Relaxed surfaces of Fe5Ga2Al (I4/mmm)

Miller indices refer to the conventional cell with roughly a = 4.2 Å, c = 10.8 Å. A slab's termination, or an adsorbate's site, needn't be the most stable one. Unless it was free, the lattice is the bulk crystal's, which may come from another functional.

A (100) slab (8 Al, 40 Fe and 16 Ga atoms, net moment 88.5 μB), relaxed in RPBE with the first 32 atoms held:
64
Lattice="8.6324 0 0 0 10.877 0 0 0 20.6143" pbc="T T F"
Ga 3.621 2.631 5.469
Ga 7.937 2.631 5.469
Ga 3.621 8.246 5.469
Ga 7.937 8.246 5.469
Al 3.602 5.438 5.721
Al 7.919 5.438 5.721
Fe 3.673 0 5.896
Fe 7.99 0 5.896
Fe 1.435 4.108 5.949
Fe 5.751 4.108 5.949
Fe 1.435 6.769 5.949
Fe 5.751 6.769 5.949
Fe 1.451 1.356 5.959
Fe 5.767 1.356 5.959
Fe 1.451 9.521 5.959
Fe 5.767 9.521 5.959
Al 2.158 0 7.978
Al 6.474 0 7.978
Fe 0 1.375 7.978
Fe 4.316 1.375 7.978
Ga 2.158 2.772 7.978
Ga 6.474 2.772 7.978
Fe 0 4.063 7.978
Fe 4.316 4.063 7.978
Fe 2.158 5.438 7.978
Fe 6.474 5.438 7.978
Fe 0 6.814 7.978
Fe 4.316 6.814 7.978
Ga 2.158 8.105 7.978
Ga 6.474 8.105 7.978
Fe 0 9.502 7.978
Fe 4.316 9.502 7.978
Fe 0.429 0 10.108
Fe 4.743 0 10.106
Ga 0.424 2.633 10.139
Ga 4.742 2.633 10.14
Al 0.463 5.438 10.07
Al 4.778 5.439 10.068
Ga 0.424 8.244 10.139
Ga 4.742 8.244 10.139
Fe 2.597 1.332 10.211
Fe 6.914 1.329 10.212
Fe 2.62 4.04 10.201
Fe 6.936 4.045 10.199
Fe 2.62 6.837 10.201
Fe 6.936 6.832 10.199
Fe 2.597 9.545 10.211
Fe 6.914 9.548 10.212
Fe 1.081 4.072 12.136
Fe 5.398 4.078 12.133
Fe 1.081 6.806 12.136
Fe 5.398 6.8 12.133
Fe 1.109 1.321 12.186
Fe 5.426 1.321 12.188
Fe 3.208 5.438 12.214
Fe 7.527 5.438 12.22
Fe 1.109 9.556 12.186
Fe 5.426 9.556 12.188
Al 3.275 0 12.463
Al 7.591 0 12.467
Ga 3.236 2.808 12.669
Ga 7.551 2.809 12.671
Ga 3.236 8.069 12.669
Ga 7.551 8.067 12.672
